Relaxed structures: TiOHCl

The amount of S in TiOHCl was varied, by putting it in place of one Cl atom in cells of 32 and 16 atoms. In each cell the atoms and the lattice relaxed.

TiOHCl (Pmm2), spin-polarized, relaxed in PBE (VASP):
{"group": "Pmm2", "cell": {"a": 3.038, "b": 3.079, "c": 5.549}, "sites": [["Cl", "1c", 0.5, 0, 0.0166], ["H", "1a", 0, 0, 0.673], ["O", "1a", 0, 0, 0.4952], ["Ti", "1d", 0.5, 0.5, 0.3513]]}

S substituting for Cl in TiOHCl (Pmm2), 12.5% S, spin-polarized, relaxed in PBE (VASP):
{"group": "Fmm2", "cell": {"a": 12.222, "b": 12.243, "c": 11.05}, "sites": [["Cl", "4a", 0, 0, 0.6332], ["Cl", "8b", 0.25, 0.25, 0.1343], ["Cl", "8c", 0, 0.249, 0.6344], ["Cl", "8d", 0.2468, 0, 0.6353], ["H", "8d", 0.1136, 0, 0.9649], ["H", "8d", 0.1249, 0, 0.4637], ["H", "16e", 0.1228, 0.2479, 0.4602], ["O", "8d", 0.1241, 0, 0.8751], ["O", "8d", 0.1252, 0, 0.3743], ["O", "16e", 0.1248, 0.2485, 0.3709], ["S", "4a", 0, 0, 0.1272], ["Ti", "8c", 0, 0.1149, 0.292], ["Ti", "8c", 0, 0.1238, 0.8016], ["Ti", "16e", 0.2481, 0.1239, 0.8021]]}

S substituting for Cl in TiOHCl (Pmm2), 25% S, spin-polarized, relaxed in PBE (VASP):
16
Lattice="0 6.1204 0 0 -3.0602 -5.4817 -6.1276 3.0602 0" pbc="T T T"
S -4.596 0 -5.437
Cl -1.508 0 -5.365
Cl -4.596 3.06 -5.391
Cl -1.556 3.06 -5.365
Ti -4.596 1.425 -3.63
Ti -4.596 4.696 -3.63
Ti -1.532 1.53 -3.521
Ti -1.532 4.59 -3.521
O -6.116 3.06 -2.803
O -3.075 3.06 -2.803
O -6.126 6.12 -2.727
O -3.066 6.12 -2.727
H -5.971 3.06 -1.816
H -3.221 3.06 -1.816
H -6.103 6.12 -1.738
H -3.088 6.12 -1.738
